Co2NiCu3Sn6 (R-3)

Co2NiCu3Sn6 was built from NiCuSn2 (P-3m1; itself a constructed crystal) by replacing 66.7% of the Ni by Co in an ordered pattern.

The geometry is from r2SCAN (500 eV cutoff) under symmetry constraints. Values from the hybrid HISS, PBEsol and the machine-learned potential MACE-MPA-0 follow a separate relaxation.

Computing times, on virtual CPUs of a shared Intel Xeon server
Method | k-points | One run
r2SCAN | 6×6×6 | 3.5 min on 1 CPU
PBEsol | 6×6×6 | 1.9 min on 1 CPU
r2SCAN+rVV10 | 6×6×6 | 2.2 min on 1 CPU
HISS | 6×6×6 | 2 min on 12 CPUs
MACE-MPA-0 | n/a | under 1 s on 1 CPU
One run is the wall time to compute the 12-atom cell from scratch, at fixed geometry with those k-points, plus any analysis of its bands, orbitals and charges, which differs between methods.

The properties listed below are for a state with no moment on Co or Ni. HISS tends to make a metal's bands too wide and its moments too large, so a GGA is often nearer to measurement. HISS is a doubly range-separated hybrid on PBE, with exact exchange only at middle range. The density of states is a broadened average over interpolated bands, and can be 20% or more from the value at the Fermi level itself.

Property | r2SCAN | HISS | PBEsol | MACE-MPA-0
Formation energy (eV/atom) | 0.011 | n/a | −0.114 | −0.067
Volume per atom (Å³) | 17.62 | 17.41 | 17.33 | 18.13
Bulk modulus (GPa) | n/a | n/a | 114 | 91
Density of states within 0.4 eV of E_F (states/eV per atom) | 0.53 | 0.37 | 0.56 | n/a
Shear modulus (GPa) | n/a | n/a | 49 | 36
Debye temperature from elasticity (K) | n/a | n/a | 307 | 267

It has no band gap in r2SCAN, and the states at the Fermi level are mainly Sn p and Co d. It has none in HISS either.

At 0 K, r2SCAN finds no imaginary vibration at the zone centre.

The crystal is trigonal (R-3). Its primitive cell in extended XYZ format, in Å:
12
Lattice="-2.0063 3.475 5.055 -2.0063 -3.475 5.055 4.0126 0 5.055" pbc="T T T"
Co 0 0 15.157
Co 0 0 5.063
Ni 0 0 10.11
Cu 0 0 2.527
Cu 0 0 7.594
Cu 0 0 12.626
Sn -1.986 -1.173 6.21
Sn -0.023 2.307 6.21
Sn 2.009 -1.134 6.21
Sn -0.003 -2.341 8.954
Sn 2.029 1.168 8.954
Sn -2.026 1.173 8.954